Relaxed structures from a DFT study of the etch step (*NH)SiF3 + HF(g) + H2O(g) → *NH2 + H2O(g) + SiF4(g) (HF breaking the last Si-N back bond, with H2O as the proton's relay) on α-cristobalite SiO2(101) with 4.9 single silanols per nm²

They can include metastable forms, forms that only their symmetry keeps from distorting, and reference structures, such as a clean host or a free molecule. Many lattices were held, and may come from another functional. Learned potentials proposed many of the starting structures, and made any amorphous part.

A slab (17 H, 1 N, 63 O and 32 Si atoms), relaxed in r2SCAN+rVV10 with the first 40 atoms held:
113
Lattice="12.8567 0 0 -2.0524 12.6918 0 0 0 27.5" pbc="T T F"
H 7.08 2.814 6
H 3.353 5.987 6
H -0.375 9.16 6
H 8.755 12.333 6
H 1.73 0.184 6.474
H 10.859 3.357 6.474
H 7.132 6.53 6.474
H 3.405 9.703 6.474
O 5.86 1.102 7.332
O 2.133 4.275 7.332
O 11.262 7.448 7.332
O 7.535 10.621 7.332
Si 6.589 2.542 7.355
Si 2.862 5.715 7.355
Si -0.866 8.888 7.355
Si 8.264 12.061 7.355
Si 2.254 0.295 7.843
O 9.267 0.518 7.773
Si 11.383 3.467 7.843
O 5.539 3.691 7.773
Si 7.656 6.64 7.843
O 1.812 6.864 7.773
Si 3.929 9.813 7.843
O 10.941 10.037 7.773
O 0 2.816 7.898
O 9.129 5.989 7.898
O 5.402 9.162 7.898
O 1.675 12.335 7.898
Si 5.232 0.017 8.345
O 2.383 1.84 8.29
Si 1.505 3.19 8.345
O 11.512 5.013 8.29
Si 10.634 6.363 8.345
O 7.785 8.186 8.29
Si 6.907 9.536 8.345
O 4.058 11.358 8.29
O 7.806 2.577 8.414
O 4.078 5.75 8.414
O 0.351 8.923 8.414
O 9.481 12.096 8.414
Si 1.646 8.065 8.85
Si 9.105 1.719 8.855
O 10.408 2.674 8.865
Si 5.377 4.893 8.855
O 6.681 5.848 8.867
O 2.956 9.013 8.869
Si 10.784 11.239 8.854
O -0.772 12.197 8.864
O 5.267 0.671 9.814
O 1.545 3.833 9.822
O 10.661 7.003 9.823
O 6.91 10.144 9.844
O 1.396 7.489 10.338
O 8.911 1.154 10.358
O 5.177 4.332 10.36
O 10.615 10.674 10.358
O 0.071 2.156 11.202
O 9.188 5.343 11.228
O 1.825 11.636 11.215
Si 4.612 0.389 11.254
Si 0.864 3.568 11.253
Si 9.989 6.755 11.264
O 5.476 8.5 11.32
Si 6.286 9.907 11.314
O 3.548 1.561 11.585
O -0.156 4.771 11.587
O 8.983 7.967 11.606
O 5.264 11.112 11.664
Si 9.388 1.37 11.893
Si 5.639 4.501 11.904
Si 1.906 7.661 11.862
Si -1.761 10.891 11.892
O 3.373 7.005 12.005
O 10.861 0.758 12.132
O 7.124 3.915 12.132
O -0.281 10.299 12.143
O 9.508 2.937 12.275
O 2.06 9.216 12.271
O -1.66 12.459 12.275
O 5.782 0.458 12.366
Si 12.408 1.139 12.36
O 2.016 3.562 12.391
Si 8.666 4.311 12.37
O 5.727 6.054 12.356
O 11.15 6.749 12.39
Si 4.885 7.432 12.379
O 7.462 9.925 12.42
Si 1.279 10.628 12.373
Si 3.328 2.678 12.738
Si -0.393 5.879 12.746
O 4.602 3.673 12.833
O 0.879 6.877 12.839
Si 8.799 9.078 12.781
O 10.046 10.109 12.834
Si 5.029 12.265 12.779
O 8.344 0.591 12.853
O -0.226 1.865 13.808
O 8.865 5.018 13.83
O 5.001 8.158 13.834
O 1.56 11.335 13.815
H 2.501 11.317 14.087
H 3.272 1.013 14.23
H 0.675 1.807 14.159
O 2.993 1.935 14.15
H -0.455 4.207 14.233
H 9.772 5.022 14.169
O -0.733 5.129 14.152
H 8.588 7.398 14.229
O 8.645 8.361 14.222
N 4.637 11.486 14.252
H 4.99 10.54 14.359
H 4.99 7.601 14.616
H 4.767 11.995 15.117

A slab (17 H, 1 N, 63 O and 32 Si atoms), relaxed in r2SCAN+rVV10 with the first 40 atoms held:
113
Lattice="12.8567 0 0 -2.0524 12.6918 0 0 0 27.5" pbc="T T F"
H 7.08 2.814 6
H 3.353 5.987 6
H -0.375 9.16 6
H 8.755 12.333 6
H 1.73 0.184 6.474
H 10.859 3.357 6.474
H 7.132 6.53 6.474
H 3.405 9.703 6.474
O 5.86 1.102 7.332
O 2.133 4.275 7.332
O 11.262 7.448 7.332
O 7.535 10.621 7.332
Si 6.589 2.542 7.355
Si 2.862 5.715 7.355
Si -0.866 8.888 7.355
Si 8.264 12.061 7.355
Si 2.254 0.295 7.843
O 9.267 0.518 7.773
Si 11.383 3.467 7.843
O 5.539 3.691 7.773
Si 7.656 6.64 7.843
O 1.812 6.864 7.773
Si 3.929 9.813 7.843
O 10.941 10.037 7.773
O 0 2.816 7.898
O 9.129 5.989 7.898
O 5.402 9.162 7.898
O 1.675 12.335 7.898
Si 5.232 0.017 8.345
O 2.383 1.84 8.29
Si 1.505 3.19 8.345
O 11.512 5.013 8.29
Si 10.634 6.363 8.345
O 7.785 8.186 8.29
Si 6.907 9.536 8.345
O 4.058 11.358 8.29
O 7.806 2.577 8.414
O 4.078 5.75 8.414
O 0.351 8.923 8.414
O 9.481 12.096 8.414
Si 9.105 1.719 8.854
O 10.408 2.675 8.866
Si 5.378 4.891 8.854
O 6.68 5.848 8.866
Si 1.651 8.065 8.854
O 2.955 9.02 8.866
Si 10.782 11.239 8.856
O -0.774 12.196 8.866
O 5.254 0.672 9.814
O 1.526 3.831 9.824
O 10.657 7.003 9.824
O 6.905 10.178 9.827
O 8.912 1.151 10.356
O 5.182 4.313 10.351
O 1.455 7.492 10.354
O 10.599 10.671 10.36
O 0.05 2.173 11.23
O 9.171 5.351 11.228
O 1.748 11.689 11.221
Si 4.578 0.421 11.251
Si 0.842 3.588 11.259
Si 9.969 6.763 11.257
O 5.46 8.51 11.252
Si 6.237 9.933 11.273
O 3.542 1.619 11.572
O -0.174 4.8 11.585
O 8.958 7.979 11.578
O 5.208 11.128 11.628
Si 9.369 1.371 11.896
Si 5.639 4.522 11.893
Si 1.914 7.706 11.894
Si 11.058 10.886 11.902
O 10.841 0.765 12.157
O 7.115 3.923 12.152
O 3.384 7.095 12.153
O -0.322 10.301 12.174
O 9.492 2.938 12.269
O 5.752 6.087 12.27
O 2.033 9.271 12.27
O -1.7 12.454 12.281
O 5.744 0.467 12.367
Si 12.388 1.146 12.381
O 1.995 3.601 12.396
Si 8.66 4.317 12.375
O 11.12 6.776 12.395
Si 4.932 7.471 12.388
O 7.41 9.961 12.388
Si 1.233 10.669 12.383
Si 3.316 2.727 12.735
Si -0.41 5.914 12.74
Si 8.729 9.092 12.736
O 8.314 0.589 12.842
O 4.585 3.727 12.832
O 0.855 6.918 12.834
O 10.002 10.087 12.835
Si 4.993 12.269 12.765
O -0.234 1.852 13.835
O 8.897 5.018 13.831
O 1.515 11.379 13.824
O 5.161 8.146 13.854
O 2.977 1.976 14.142
O 8.385 8.35 14.146
H 2.452 11.349 14.107
H 3.281 1.063 14.233
H 0.677 1.813 14.163
H 9.808 4.98 14.159
O -0.758 5.176 14.152
H 6.077 8.147 14.17
N 4.619 11.475 14.232
H -0.41 4.285 14.282
H 8.721 7.453 14.267
H 4.886 10.498 14.301
H 4.817 11.945 15.106
